Relaxed structures: Sc2Rh6B

In Sc2Rh6B, every Rh atom was replaced by Ru or Pd. Each began in the structure of Sc2Rh6B, and the atoms and the lattice relaxed within its symmetry.

Sc2Rh6B (Fm-3m), relaxed in PBEsol (VASP):
{"group": "Fm-3m", "cell": {"a": 7.921}, "sites": [["B", "4a", 0, 0, 0], ["Rh", "24e", 0, 0, 0.2589], ["Sc", "8c", 0.25, 0.25, 0.25]]}

Sc2Rh6B (Fm-3m), relaxed in r2SCAN-L (VASP):
{"group": "Fm-3m", "cell": {"a": 8.014}, "sites": [["B", "4a", 0, 0, 0], ["Rh", "24e", 0, 0, 0.2585], ["Sc", "8c", 0.25, 0.25, 0.25]]}

Sc2Ru6B (Fm-3m), relaxed in PBEsol (VASP):
{"group": "Fm-3m", "cell": {"a": 7.942}, "sites": [["B", "4a", 0, 0, 0], ["Ru", "24e", 0, 0, 0.264], ["Sc", "8c", 0.25, 0.25, 0.25]]}

Sc2Ru6B (Fm-3m), relaxed in r2SCAN-L (VASP):
{"group": "Fm-3m", "cell": {"a": 8.028}, "sites": [["B", "4a", 0, 0, 0], ["Ru", "24e", 0, 0, 0.2634], ["Sc", "8c", 0.25, 0.25, 0.25]]}

Sc2Pd6B (Fm-3m), relaxed in PBEsol (VASP):
{"group": "Fm-3m", "cell": {"a": 8.083}, "sites": [["B", "4a", 0, 0, 0], ["Pd", "24e", 0, 0, 0.2573], ["Sc", "8c", 0.25, 0.25, 0.25]]}

Sc2Pd6B (Fm-3m), relaxed in r2SCAN-L (VASP):
{"group": "Fm-3m", "cell": {"a": 8.184}, "sites": [["B", "4a", 0, 0, 0], ["Pd", "24e", 0, 0, 0.2569], ["Sc", "8c", 0.25, 0.25, 0.25]]}
